Relaxed structures from a DFT study of these cases:
- ethanol adsorbed on hydroxylated monoclinic ZrO2(-111), with 4.5 bridging OH per nm²
- the reaction OH* + EtOH → OEt* + H2O (EtOH = ethanol) on hydroxylated monoclinic ZrO2(-111), with 4.5 bridging OH per nm²
- the reaction EtOH → OEt* + H* (by O-H scission; EtOH = ethanol) on hydroxylated monoclinic ZrO2(-111), with 4.5 bridging OH per nm²

They can include metastable forms and reference structures, such as a clean host or a free molecule. Learned potentials proposed many of the starting structures, and made any amorphous part.

A slab (C2H18O79Zr36), relaxed in r2SCAN+rVV10 with the first 45 atoms held:
135
Lattice="11.9703 0 0 -4.9808 11.1149 0 0 0 30" pbc="T T F"
H 0.136 2.003 6.001
H 6.455 5.707 6.001
H 0.808 9.414 6
H 7.439 2.71 6.131
H 1.79 6.416 6.131
H -3.862 10.115 6.135
O -0.314 2.757 6.399
O 6.005 6.461 6.4
O 0.357 10.167 6.4
O 7.946 3.331 6.665
O 2.297 7.037 6.664
O -3.355 10.739 6.665
O 10.665 0.424 7.316
O 5.014 4.129 7.315
O -0.636 7.834 7.316
O 4.15 0.677 7.63
O 8.146 0.699 7.563
Zr 9.684 2.355 7.648
O -1.501 4.382 7.631
O 2.496 4.404 7.561
Zr 4.033 6.059 7.648
O -3.154 8.109 7.562
O 4.819 8.087 7.63
Zr -1.617 9.764 7.648
Zr 3.741 2.632 8.046
Zr -1.91 6.337 8.046
Zr 4.411 10.042 8.046
Zr 6.226 0.108 8.101
Zr 0.575 3.813 8.1
Zr 6.894 7.518 8.101
O 1.75 2.014 8.175
O 8.07 5.719 8.178
O 2.42 9.424 8.178
Zr 0.501 0.4 8.405
Zr 6.821 4.106 8.405
Zr 1.17 7.811 8.405
O 5.89 2.14 8.743
O 0.24 5.845 8.743
O 6.559 9.55 8.743
O -0.659 2.231 9.026
O 5.661 5.936 9.027
O 0.01 9.641 9.027
O 8.57 3.07 9.241
O 2.919 6.775 9.241
O -2.731 10.48 9.24
O 3.789 2.996 9.99
O -1.848 6.719 9.986
O 4.469 10.424 9.983
O 6.677 0.198 10.318
O 1.035 3.893 10.323
O 7.354 7.602 10.311
O 0.249 0.317 10.544
O 6.557 4.016 10.542
O 0.908 7.723 10.547
Zr 5.559 2.032 10.845
Zr 6.227 9.441 10.838
Zr -0.088 5.736 10.851
O -1.401 4.171 11.019
O 4.92 7.873 11.021
O 4.246 0.461 11.055
Zr -0.282 2.336 11.175
Zr 6.035 6.039 11.166
Zr 0.399 9.746 11.181
Zr 8.62 3.556 11.257
Zr 2.968 7.261 11.256
Zr -2.677 10.96 11.278
O 9.741 1.731 11.409
O 4.083 5.427 11.406
O -1.559 9.139 11.44
Zr 8.424 0.163 11.579
Zr 2.77 3.862 11.589
Zr -2.875 7.562 11.567
O 1.777 1.854 11.913
O 8.099 5.575 11.873
O 2.472 9.282 11.858
O 7.302 1.999 12.11
O 1.647 5.701 12.113
O -4.001 9.406 12.097
O 4.537 2.899 12.435
O -1.11 6.599 12.447
O 5.228 10.326 12.426
O -0.237 2.819 13.205
O 6.081 6.489 13.188
O 0.485 10.201 13.198
O 8.985 3.659 13.395
O 3.335 7.363 13.393
O -2.34 11.055 13.512
O 8.109 0.047 13.67
O 2.427 3.759 13.685
O -3.216 7.446 13.66
Zr 7.834 5.474 14.018
Zr 2.216 9.178 14.021
Zr 1.506 1.776 14.054
Zr 7.777 2.085 14.327
O 6.586 3.882 14.29
Zr 2.093 5.79 14.327
O 0.922 7.579 14.26
Zr -3.577 9.432 14.296
O 0.272 0.157 14.379
Zr 4.58 3.276 14.373
Zr -1.072 7.006 14.389
Zr 5.254 10.668 14.371
O 6.447 8.846 14.717
O 5.823 1.512 14.79
O 9.831 1.522 14.796
Zr -1.359 3.558 14.792
O 4.171 5.22 14.801
Zr 4.964 7.244 14.773
Zr -0.579 11.021 14.817
O 0.173 5.208 14.875
O -1.56 8.963 14.888
O 3.295 1.797 15.137
O -2.334 5.489 15.107
O 4.001 9.17 15.127
O 1.175 10.007 15.68
O 0.371 2.602 15.785
O 6.721 6.293 15.762
O 8.664 3.157 16.031
O 2.994 6.848 16.031
H 0.882 3.254 16.275
H 7.25 6.93 16.256
H 8.209 3.911 16.422
H 2.563 7.612 16.428
O -3.476 9.726 16.509
H 1.075 9.804 16.612
H -2.526 10.107 16.736
O -1.225 10.802 16.83
H 0.5 0.322 17.115
H 6.548 9.935 17.06
H 3.584 0.566 17.186
C -4.456 10.365 17.341
C -4.162 10.108 18.802
H 7.802 9.038 19.018
H -3.182 10.505 19.076
H 7.056 10.592 19.426

A slab (C2H18O79Zr36), relaxed in r2SCAN+rVV10 with the first 45 atoms held:
135
Lattice="11.9703 0 0 -4.9808 11.1149 0 0 0 30" pbc="T T F"
H 0.136 2.003 6.001
H 6.455 5.707 6.001
H 0.808 9.414 6
H 7.439 2.71 6.131
H 1.79 6.416 6.131
H -3.862 10.115 6.135
O -0.314 2.757 6.399
O 6.005 6.461 6.4
O 0.357 10.167 6.4
O 7.946 3.331 6.665
O 2.297 7.037 6.664
O -3.355 10.739 6.665
O 10.665 0.424 7.316
O 5.014 4.129 7.315
O -0.636 7.834 7.316
O 4.15 0.677 7.63
O 8.146 0.699 7.563
Zr 9.684 2.355 7.648
O -1.501 4.382 7.631
O 2.496 4.404 7.561
Zr 4.033 6.059 7.648
O -3.154 8.109 7.562
O 4.819 8.087 7.63
Zr -1.617 9.764 7.648
Zr 3.741 2.632 8.046
Zr -1.91 6.337 8.046
Zr 4.411 10.042 8.046
Zr 6.226 0.108 8.101
Zr 0.575 3.813 8.1
Zr 6.894 7.518 8.101
O 1.75 2.014 8.175
O 8.07 5.719 8.178
O 2.42 9.424 8.178
Zr 0.501 0.4 8.405
Zr 6.821 4.106 8.405
Zr 1.17 7.811 8.405
O 5.89 2.14 8.743
O 0.24 5.845 8.743
O 6.559 9.55 8.743
O -0.659 2.231 9.026
O 5.661 5.936 9.027
O 0.01 9.641 9.027
O 8.57 3.07 9.241
O 2.919 6.775 9.241
O -2.731 10.48 9.24
O 3.801 3.016 9.982
O -1.861 6.701 9.991
O 4.472 10.425 9.986
O 6.685 0.192 10.311
O 1.026 3.904 10.317
O 7.354 7.598 10.323
O 0.239 0.313 10.546
O 6.569 4.023 10.544
O 0.907 7.721 10.542
Zr 5.558 2.031 10.838
Zr -0.091 5.737 10.846
Zr 6.231 9.441 10.852
O 4.251 0.463 11.02
O 4.918 7.876 11.018
O -1.403 4.165 11.059
Zr -0.271 2.335 11.183
Zr 6.038 6.041 11.175
Zr 0.385 9.744 11.167
Zr 8.624 3.55 11.279
Zr 2.969 7.262 11.257
Zr -2.682 10.965 11.255
O 9.742 1.729 11.44
O 4.091 5.438 11.41
O -1.566 9.131 11.405
Zr 8.426 0.152 11.567
Zr 2.775 3.869 11.576
Zr -2.88 7.567 11.589
O 1.804 1.873 11.854
O 8.096 5.559 11.914
O 2.448 9.281 11.873
O 7.299 1.996 12.098
O 1.651 5.705 12.109
O -4.002 9.405 12.109
O 4.559 2.917 12.425
O -1.112 6.602 12.437
O 5.206 10.3 12.447
O -0.188 2.784 13.202
O 6.081 6.524 13.205
O 0.431 10.196 13.189
O 3.336 7.366 13.395
O -2.307 11.069 13.39
O 8.96 3.645 13.514
O 8.084 0.037 13.661
O 2.459 3.754 13.667
O -3.222 7.466 13.685
Zr 1.55 1.768 14.014
Zr 2.184 9.18 14.018
Zr 7.826 5.482 14.054
O 0.251 0.168 14.23
Zr 7.722 2.023 14.297
Zr 2.126 5.791 14.324
O 0.936 7.587 14.284
Zr -3.56 9.497 14.324
Zr 4.585 3.259 14.369
O 6.591 3.864 14.38
Zr -1.069 6.983 14.375
Zr 5.25 10.714 14.389
O 5.773 1.437 14.716
Zr -1.251 3.605 14.825
O 0.178 5.217 14.811
O 4.18 5.228 14.796
Zr 4.961 7.265 14.792
O -1.479 8.926 14.808
Zr -0.689 10.949 14.773
O 9.738 1.556 14.889
O 6.493 8.917 14.878
O 3.327 1.767 15.132
O -2.353 5.503 15.133
O 3.987 9.195 15.106
O 0.494 2.563 15.677
O 6.692 6.31 15.784
O 1.071 9.998 15.761
O 3.009 6.864 16.03
O -2.677 10.558 16.024
H 7.202 6.966 16.271
H 1.601 10.633 16.257
H 1.854 0.199 16.414
H 2.552 7.617 16.421
O 7.822 2.313 16.51
H 0.661 2.67 16.614
H 8.772 2.7 16.736
O 10.053 3.424 16.832
H 5.874 2.547 17.046
H 6.84 4.029 17.137
H 9.841 4.311 17.145
C 6.845 2.954 17.344
C 7.12 2.662 18.802
H 7.083 1.589 18.998
H 8.107 3.028 19.089
H 6.376 3.156 19.43

A slab (C2H18O79Zr36), relaxed in r2SCAN+rVV10 with the first 45 atoms held:
135
Lattice="11.9703 0 0 -4.9808 11.1149 0 0 0 30" pbc="T T F"
H 0.136 2.003 6.001
H 6.455 5.707 6.001
H 0.808 9.414 6
H 7.439 2.71 6.131
H 1.79 6.416 6.131
H -3.862 10.115 6.135
O -0.314 2.757 6.399
O 6.005 6.461 6.4
O 0.357 10.167 6.4
O 7.946 3.331 6.665
O 2.297 7.037 6.664
O -3.355 10.739 6.665
O 10.665 0.424 7.316
O 5.014 4.129 7.315
O -0.636 7.834 7.316
O 4.15 0.677 7.63
O 8.146 0.699 7.563
Zr 9.684 2.355 7.648
O -1.501 4.382 7.631
O 2.496 4.404 7.561
Zr 4.033 6.059 7.648
O -3.154 8.109 7.562
O 4.819 8.087 7.63
Zr -1.617 9.764 7.648
Zr 3.741 2.632 8.046
Zr -1.91 6.337 8.046
Zr 4.411 10.042 8.046
Zr 6.226 0.108 8.101
Zr 0.575 3.813 8.1
Zr 6.894 7.518 8.101
O 1.75 2.014 8.175
O 8.07 5.719 8.178
O 2.42 9.424 8.178
Zr 0.501 0.4 8.405
Zr 6.821 4.106 8.405
Zr 1.17 7.811 8.405
O 5.89 2.14 8.743
O 0.24 5.845 8.743
O 6.559 9.55 8.743
O -0.659 2.231 9.026
O 5.661 5.936 9.027
O 0.01 9.641 9.027
O 8.57 3.07 9.241
O 2.919 6.775 9.241
O -2.731 10.48 9.24
O 3.797 3.018 9.978
O -1.861 6.701 9.994
O 4.471 10.428 9.988
O 6.683 0.184 10.308
O 1.025 3.906 10.312
O 7.357 7.596 10.328
O 0.24 0.312 10.544
O 6.568 4.026 10.543
O 0.91 7.724 10.544
Zr 5.563 2.028 10.837
Zr -0.094 5.736 10.845
Zr 6.229 9.443 10.854
O 4.251 0.462 11.024
O 4.919 7.878 11.017
O -1.407 4.165 11.053
Zr -0.273 2.335 11.164
Zr 6.04 6.041 11.176
Zr 0.387 9.744 11.169
Zr 8.617 3.541 11.284
Zr 2.97 7.268 11.257
Zr -2.679 10.961 11.253
O 9.749 1.727 11.441
O 4.089 5.443 11.409
O -1.567 9.127 11.404
Zr 8.423 0.159 11.576
Zr 2.775 3.874 11.568
Zr -2.878 7.562 11.597
O 1.797 1.874 11.851
O 8.099 5.553 11.922
O 2.453 9.289 11.881
O 7.296 1.989 12.079
O 1.651 5.707 12.108
O -3.999 9.402 12.114
O 4.553 2.927 12.411
O -1.104 6.599 12.446
O 5.21 10.304 12.452
O -0.188 2.823 13.186
O 6.086 6.523 13.205
O 0.431 10.179 13.192
O 3.338 7.372 13.394
O -2.297 11.068 13.387
O 8.952 3.623 13.514
O 8.101 0.051 13.682
O 2.455 3.756 13.664
O -3.217 7.455 13.698
Zr 1.559 1.77 14.002
Zr 2.186 9.187 14.025
Zr 7.827 5.47 14.06
O 0.259 0.184 14.22
Zr 2.14 5.796 14.318
O 0.941 7.584 14.3
Zr -3.551 9.497 14.324
Zr 7.724 2.02 14.366
Zr 4.581 3.256 14.354
O 6.587 3.863 14.401
Zr -1.06 6.975 14.384
Zr 5.261 10.718 14.394
O 5.729 1.436 14.656
Zr -1.235 3.577 14.782
O 0.205 5.197 14.85
O 4.18 5.232 14.787
Zr 4.966 7.267 14.792
O -1.476 8.915 14.814
Zr -0.688 10.956 14.774
O 9.807 1.583 14.884
O 6.503 8.929 14.876
O 3.308 1.783 15.139
O -2.325 5.457 15.112
O 3.997 9.193 15.106
O 0.498 2.541 15.707
O 6.702 6.319 15.781
O 1.083 10.027 15.76
O 3.023 6.862 16.034
O -2.673 10.563 16.018
H 1.614 10.673 16.243
H 7.205 6.981 16.267
H 1.854 0.207 16.401
H 0.965 3.031 16.388
H 2.57 7.618 16.426
O 7.79 2.118 16.457
H 9.122 2.782 16.842
H 6.998 2.443 16.894
O 9.98 3.332 16.921
H -0.367 5.387 17.385
H 9.107 5.12 17.502
C 9.783 4.36 17.904
C -0.852 4.963 18.268
H -0.19 4.207 18.696
H 9.314 3.897 18.777
H -0.982 5.761 19.001

A slab (C2H18O79Zr36), relaxed in r2SCAN+rVV10 with the first 45 atoms held:
135
Lattice="11.9703 0 0 -4.9808 11.1149 0 0 0 30" pbc="T T F"
H 0.136 2.003 6.001
H 6.455 5.707 6.001
H 0.808 9.414 6
H 7.439 2.71 6.131
H 1.79 6.416 6.131
H -3.862 10.115 6.135
O -0.314 2.757 6.399
O 6.005 6.461 6.4
O 0.357 10.167 6.4
O 7.946 3.331 6.665
O 2.297 7.037 6.664
O -3.355 10.739 6.665
O 10.665 0.424 7.316
O 5.014 4.129 7.315
O -0.636 7.834 7.316
O 4.15 0.677 7.63
O 8.146 0.699 7.563
Zr 9.684 2.355 7.648
O -1.501 4.382 7.631
O 2.496 4.404 7.561
Zr 4.033 6.059 7.648
O -3.154 8.109 7.562
O 4.819 8.087 7.63
Zr -1.617 9.764 7.648
Zr 3.741 2.632 8.046
Zr -1.91 6.337 8.046
Zr 4.411 10.042 8.046
Zr 6.226 0.108 8.101
Zr 0.575 3.813 8.1
Zr 6.894 7.518 8.101
O 1.75 2.014 8.175
O 8.07 5.719 8.178
O 2.42 9.424 8.178
Zr 0.501 0.4 8.405
Zr 6.821 4.106 8.405
Zr 1.17 7.811 8.405
O 5.89 2.14 8.743
O 0.24 5.845 8.743
O 6.559 9.55 8.743
O -0.659 2.231 9.026
O 5.661 5.936 9.027
O 0.01 9.641 9.027
O 8.57 3.07 9.241
O 2.919 6.775 9.241
O -2.731 10.48 9.24
O 3.799 3.01 9.989
O -1.851 6.719 9.986
O 4.465 10.427 9.994
O 6.694 0.197 10.328
O 1.037 3.9 10.314
O 7.349 7.611 10.318
O 0.242 0.317 10.545
O 6.56 4.016 10.545
O 0.912 7.724 10.547
Zr 5.567 2.026 10.845
Zr -0.087 5.734 10.844
Zr 6.217 9.451 10.863
O 4.25 0.463 11.007
O -1.406 4.171 11.004
O 4.91 7.872 11.012
Zr -0.283 2.34 11.167
Zr 6.035 6.048 11.162
Zr 0.392 9.752 11.17
Zr 8.619 3.561 11.255
Zr 2.967 7.258 11.263
Zr -2.678 10.965 11.255
O 9.744 1.733 11.421
O 4.09 5.428 11.417
O -1.556 9.135 11.417
Zr 8.446 0.15 11.613
Zr 2.775 3.863 11.584
Zr -2.878 7.57 11.575
O 1.783 1.873 11.877
O 8.087 5.589 11.871
O 2.446 9.281 11.892
O 7.31 1.994 12.123
O 1.647 5.693 12.114
O -3.993 9.406 12.107
O 4.541 2.877 12.444
O -1.114 6.581 12.442
O 5.205 10.282 12.468
O -0.196 2.869 13.186
O 6.087 6.538 13.192
O 0.438 10.235 13.198
O 8.98 3.705 13.382
O 3.332 7.349 13.397
O -2.293 11.08 13.387
O 8.078 0.036 13.726
O 2.447 3.748 13.693
O -3.21 7.461 13.677
Zr 1.528 1.77 14.002
Zr 7.834 5.499 14.016
Zr 2.193 9.181 14.026
O 0.27 0.178 14.192
Zr 7.76 2.094 14.31
O 6.585 3.887 14.273
Zr 2.11 5.78 14.333
O 0.931 7.577 14.275
Zr -3.547 9.496 14.302
Zr 4.595 3.256 14.382
Zr -1.057 6.971 14.378
Zr 5.26 10.682 14.464
O 9.835 1.573 14.651
Zr -1.367 3.571 14.744
O 4.186 5.216 14.801
Zr 4.964 7.236 14.78
O -1.474 8.925 14.798
Zr -0.682 10.95 14.785
O 5.831 1.49 14.867
O 0.186 5.177 14.876
O 6.528 8.889 14.868
O 3.307 1.765 15.128
O -2.34 5.485 15.12
O 3.988 9.14 15.113
O 0.298 2.465 15.811
O 6.705 6.274 15.769
O 1.057 9.971 15.77
O 8.683 3.121 16.023
O 2.988 6.828 16.042
O -2.653 10.563 16.022
H 7.215 6.935 16.25
H 1.571 10.62 16.263
H 1.918 0.236 16.395
H 0.801 3.067 16.371
H 8.234 3.866 16.438
H 2.527 7.582 16.427
H 11.241 0.962 16.56
O 10.749 0.126 16.694
H 7.251 9.948 17.364
H 5.016 8.816 17.484
C 6.369 10.465 17.75
C 5.349 9.487 18.276
H 11.669 0.039 18.538
H 4.471 10.01 18.661
H 5.781 8.89 19.08

A slab (C2H18O79Zr36), relaxed in r2SCAN+rVV10 with the first 45 atoms held:
135
Lattice="11.9703 0 0 -4.9808 11.1149 0 0 0 30" pbc="T T F"
H 0.136 2.003 6.001
H 6.455 5.707 6.001
H 0.808 9.414 6
H 7.439 2.71 6.131
H 1.79 6.416 6.131
H -3.862 10.115 6.135
O -0.314 2.757 6.399
O 6.005 6.461 6.4
O 0.357 10.167 6.4
O 7.946 3.331 6.665
O 2.297 7.037 6.664
O -3.355 10.739 6.665
O 10.665 0.424 7.316
O 5.014 4.129 7.315
O -0.636 7.834 7.316
O 4.15 0.677 7.63
O 8.146 0.699 7.563
Zr 9.684 2.355 7.648
O -1.501 4.382 7.631
O 2.496 4.404 7.561
Zr 4.033 6.059 7.648
O -3.154 8.109 7.562
O 4.819 8.087 7.63
Zr -1.617 9.764 7.648
Zr 3.741 2.632 8.046
Zr -1.91 6.337 8.046
Zr 4.411 10.042 8.046
Zr 6.226 0.108 8.101
Zr 0.575 3.813 8.1
Zr 6.894 7.518 8.101
O 1.75 2.014 8.175
O 8.07 5.719 8.178
O 2.42 9.424 8.178
Zr 0.501 0.4 8.405
Zr 6.821 4.106 8.405
Zr 1.17 7.811 8.405
O 5.89 2.14 8.743
O 0.24 5.845 8.743
O 6.559 9.55 8.743
O -0.659 2.231 9.026
O 5.661 5.936 9.027
O 0.01 9.641 9.027
O 8.57 3.07 9.241
O 2.919 6.775 9.241
O -2.731 10.48 9.24
O 3.796 3.013 9.987
O -1.855 6.717 9.989
O 4.469 10.423 9.988
O 6.686 0.196 10.317
O 1.033 3.899 10.315
O 7.355 7.605 10.319
O 0.242 0.315 10.545
O 6.563 4.019 10.546
O 0.91 7.725 10.546
Zr 5.561 2.03 10.844
Zr -0.09 5.735 10.844
Zr 6.232 9.44 10.847
O 4.246 0.465 11.011
O -1.406 4.168 11.014
O 4.915 7.874 11.012
Zr -0.282 2.339 11.166
Zr 6.035 6.045 11.169
Zr 0.387 9.75 11.171
Zr 8.619 3.555 11.265
Zr 2.967 7.263 11.264
Zr -2.68 10.966 11.264
O 9.743 1.727 11.422
O 4.091 5.432 11.418
O -1.559 9.135 11.419
Zr 8.427 0.156 11.582
Zr 2.773 3.866 11.582
Zr -2.876 7.57 11.588
O 1.777 1.875 11.884
O 8.096 5.578 11.888
O 2.446 9.286 11.885
O 7.301 1.993 12.115
O 1.649 5.698 12.108
O -3.998 9.405 12.113
O 4.54 2.891 12.435
O -1.112 6.586 12.442
O 5.215 10.294 12.443
O -0.216 2.851 13.19
O 6.093 6.544 13.195
O 0.439 10.242 13.193
O 8.985 3.655 13.408
O 3.34 7.357 13.393
O -2.302 11.074 13.398
O 8.103 0.049 13.681
O 2.448 3.756 13.688
O -3.205 7.461 13.693
Zr 1.535 1.779 14.025
Zr 7.843 5.485 14.024
Zr 2.187 9.196 14.032
O 0.268 0.185 14.255
Zr 7.758 2.064 14.324
O 6.593 3.882 14.277
Zr 2.116 5.79 14.325
O 0.935 7.588 14.259
Zr -3.531 9.501 14.33
Zr 4.598 3.262 14.374
Zr -1.052 6.967 14.381
Zr 5.269 10.677 14.383
O 5.823 1.497 14.816
O 9.846 1.538 14.788
Zr -1.335 3.546 14.768
O 4.19 5.226 14.801
Zr 4.968 7.245 14.782
O -1.459 8.924 14.804
Zr -0.666 10.954 14.798
O 0.192 5.197 14.865
O 6.518 8.912 14.877
O 3.322 1.769 15.124
O -2.329 5.461 15.115
O 4.001 9.163 15.093
O 0.392 2.563 15.766
O 6.715 6.277 15.766
O 1.091 10.018 15.752
O 2.978 6.84 16.033
O -2.648 10.554 16.033
O 8.628 3.142 16.089
H 1.638 10.66 16.24
H 0.905 3.193 16.284
H 7.224 6.927 16.263
H 1.883 0.194 16.429
H 8.171 3.912 16.448
H 2.493 7.575 16.424
H 8.225 1.679 16.903
O 7.978 0.733 17.036
H 4.941 11.088 17.084
H 3.319 9.25 17.532
C 9.053 0.126 17.75
C 3.618 9.927 18.332
H 9.394 0.806 18.538
H 4.429 9.459 18.891
H 2.772 10.08 19.003

A slab (C2H18O79Zr36), relaxed in r2SCAN+rVV10 with the first 45 atoms held:
135
Lattice="11.9703 0 0 -4.9808 11.1149 0 0 0 30" pbc="T T F"
H 0.136 2.003 6.001
H 6.455 5.707 6.001
H 0.808 9.414 6
H 7.439 2.71 6.131
H 1.79 6.416 6.131
H -3.862 10.115 6.135
O -0.314 2.757 6.399
O 6.005 6.461 6.4
O 0.357 10.167 6.4
O 7.946 3.331 6.665
O 2.297 7.037 6.664
O -3.355 10.739 6.665
O 10.665 0.424 7.316
O 5.014 4.129 7.315
O -0.636 7.834 7.316
O 4.15 0.677 7.63
O 8.146 0.699 7.563
Zr 9.684 2.355 7.648
O -1.501 4.382 7.631
O 2.496 4.404 7.561
Zr 4.033 6.059 7.648
O -3.154 8.109 7.562
O 4.819 8.087 7.63
Zr -1.617 9.764 7.648
Zr 3.741 2.632 8.046
Zr -1.91 6.337 8.046
Zr 4.411 10.042 8.046
Zr 6.226 0.108 8.101
Zr 0.575 3.813 8.1
Zr 6.894 7.518 8.101
O 1.75 2.014 8.175
O 8.07 5.719 8.178
O 2.42 9.424 8.178
Zr 0.501 0.4 8.405
Zr 6.821 4.106 8.405
Zr 1.17 7.811 8.405
O 5.89 2.14 8.743
O 0.24 5.845 8.743
O 6.559 9.55 8.743
O -0.659 2.231 9.026
O 5.661 5.936 9.027
O 0.01 9.641 9.027
O 8.57 3.07 9.241
O 2.919 6.775 9.241
O -2.731 10.48 9.24
O 3.801 3.017 9.981
O -1.861 6.702 9.991
O 4.471 10.426 9.986
O 6.685 0.192 10.312
O 1.026 3.904 10.317
O 7.354 7.598 10.323
O 0.239 0.313 10.546
O 6.569 4.023 10.545
O 0.907 7.722 10.542
Zr 5.559 2.031 10.837
Zr -0.091 5.737 10.845
Zr 6.23 9.441 10.852
O 4.251 0.463 11.018
O 4.917 7.876 11.016
O -1.404 4.165 11.057
Zr -0.272 2.335 11.181
Zr 6.038 6.041 11.175
Zr 0.385 9.745 11.166
Zr 8.624 3.55 11.28
Zr 2.969 7.263 11.257
Zr -2.681 10.964 11.254
O 9.742 1.729 11.44
O 4.091 5.437 11.411
O -1.565 9.131 11.406
Zr 8.426 0.153 11.569
Zr 2.774 3.869 11.574
Zr -2.88 7.567 11.589
O 1.804 1.873 11.853
O 8.097 5.56 11.913
O 2.448 9.282 11.875
O 7.3 1.997 12.099
O 1.652 5.705 12.109
O -4.002 9.405 12.109
O 4.553 2.911 12.422
O -1.112 6.601 12.438
O 5.205 10.301 12.447
O -0.186 2.786 13.2
O 6.084 6.532 13.204
O 0.431 10.2 13.19
O 3.338 7.367 13.395
O -2.308 11.067 13.389
O 8.965 3.646 13.514
O 8.084 0.041 13.664
O 2.459 3.754 13.666
O -3.221 7.466 13.684
Zr 1.551 1.767 14.012
Zr 2.185 9.183 14.019
Zr 7.828 5.484 14.053
O 0.251 0.169 14.23
Zr 7.721 2.028 14.302
O 6.587 3.867 14.348
Zr 2.129 5.792 14.323
O 0.937 7.588 14.282
Zr -3.561 9.496 14.324
Zr 4.582 3.259 14.364
Zr -1.068 6.983 14.375
Zr 5.249 10.717 14.39
O 5.774 1.446 14.725
Zr -1.245 3.607 14.82
O 0.18 5.218 14.809
O 4.181 5.227 14.798
Zr 4.963 7.267 14.792
O -1.479 8.927 14.806
Zr -0.689 10.949 14.772
O 9.738 1.558 14.892
O 6.492 8.918 14.878
O 3.327 1.764 15.129
O -2.351 5.502 15.135
O 3.987 9.197 15.108
O 0.5 2.566 15.673
O 6.689 6.3 15.78
O 1.068 9.996 15.761
O 3.011 6.862 16.03
O -2.675 10.558 16.024
H 7.204 6.933 16.291
H 1.593 10.62 16.275
H 1.858 0.201 16.413
H 2.554 7.616 16.42
O 7.846 2.387 16.502
H 0.648 2.659 16.615
H 8.816 2.748 16.723
O 10.085 3.422 16.842
H 6.281 3.704 16.821
H 9.886 4.309 17.16
H 5.465 1.395 17.361
C 6.898 2.998 17.389
C 6.061 1.951 18.086
H 7.462 3.589 18.118
H 6.694 1.253 18.636
H 5.375 2.426 18.791

A slab (H12O78Zr36), relaxed in r2SCAN+rVV10 with the first 45 atoms held:
126
Lattice="11.9703 0 0 -4.9808 11.1149 0 0 0 30" pbc="T T F"
H 0.136 2.003 6.001
H 6.455 5.707 6.001
H 0.808 9.414 6
H 7.439 2.71 6.131
H 1.79 6.416 6.131
H -3.862 10.115 6.135
O -0.314 2.757 6.399
O 6.005 6.461 6.4
O 0.357 10.167 6.4
O 7.946 3.331 6.665
O 2.297 7.037 6.664
O -3.355 10.739 6.665
O 10.665 0.424 7.316
O 5.014 4.129 7.315
O -0.636 7.834 7.316
O 4.15 0.677 7.63
O 8.146 0.699 7.563
Zr 9.684 2.355 7.648
O -1.501 4.382 7.631
O 2.496 4.404 7.561
Zr 4.033 6.059 7.648
O -3.154 8.109 7.562
O 4.819 8.087 7.63
Zr -1.617 9.764 7.648
Zr 3.741 2.632 8.046
Zr -1.91 6.337 8.046
Zr 4.411 10.042 8.046
Zr 6.226 0.108 8.101
Zr 0.575 3.813 8.1
Zr 6.894 7.518 8.101
O 1.75 2.014 8.175
O 8.07 5.719 8.178
O 2.42 9.424 8.178
Zr 0.501 0.4 8.405
Zr 6.821 4.106 8.405
Zr 1.17 7.811 8.405
O 5.89 2.14 8.743
O 0.24 5.845 8.743
O 6.559 9.55 8.743
O -0.659 2.231 9.026
O 5.661 5.936 9.027
O 0.01 9.641 9.027
O 8.57 3.07 9.241
O 2.919 6.775 9.241
O -2.731 10.48 9.24
O 3.787 2.995 9.99
O -1.843 6.71 9.983
O 4.47 10.419 9.991
O 6.679 0.199 10.327
O 1.034 3.893 10.322
O 7.35 7.609 10.31
O 0.251 0.317 10.544
O 6.552 4.012 10.54
O 0.907 7.724 10.55
Zr 5.563 2.036 10.846
Zr 6.213 9.445 10.834
Zr -0.084 5.733 10.854
O -1.401 4.169 11.025
O 4.916 7.876 11.021
O 4.251 0.462 11.052
Zr -0.283 2.335 11.177
Zr 6.029 6.039 11.165
Zr 0.399 9.746 11.201
Zr 8.619 3.552 11.257
Zr 2.963 7.262 11.261
Zr -2.664 10.979 11.27
O 9.741 1.727 11.405
O 4.083 5.428 11.408
O -1.57 9.14 11.442
Zr -2.868 7.547 11.543
Zr 8.427 0.161 11.593
Zr 2.769 3.862 11.591
O 1.772 1.861 11.913
O 8.088 5.569 11.859
O 2.477 9.283 11.86
O 7.305 1.998 12.111
O 1.644 5.7 12.11
O -4.003 9.409 12.097
O 4.53 2.898 12.433
O -1.111 6.599 12.447
O 5.259 10.332 12.454
O -0.247 2.796 13.211
O 6.08 6.518 13.187
O 0.462 10.158 13.215
O 8.986 3.662 13.391
O 3.32 7.357 13.396
O -2.347 11.068 13.495
O -3.222 7.429 13.617
O 8.104 0.043 13.674
O 2.42 3.766 13.685
Zr 7.827 5.47 14.011
Zr 2.204 9.177 14.026
Zr 1.502 1.779 14.069
Zr -3.588 9.431 14.178
Zr 7.767 2.084 14.323
O 6.577 3.884 14.257
Zr 2.073 5.796 14.329
O 0.892 7.579 14.255
Zr 4.573 3.279 14.373
Zr -1.1 7.017 14.395
Zr 5.27 10.67 14.407
O 0.304 0.14 14.483
O 5.819 1.522 14.781
O 9.827 1.517 14.795
Zr -1.364 3.564 14.795
O 4.165 5.227 14.801
Zr 4.959 7.234 14.782
O 6.505 8.851 14.817
O 0.141 5.218 14.856
Zr -0.594 11.037 14.894
O -1.718 8.963 14.982
O 3.281 1.811 15.137
O -2.351 5.501 15.108
O 4.022 9.161 15.109
O 1.178 9.97 15.677
O 0.359 2.619 15.775
O 6.705 6.256 15.756
O 8.655 3.164 16.018
O 2.967 6.855 16.023
H 0.868 3.206 16.342
H 7.222 6.876 16.281
H 8.201 3.911 16.423
H 2.523 7.605 16.434
H 1.184 10.028 16.635
O -0.946 10.936 16.871
H 3.608 0.601 17.234
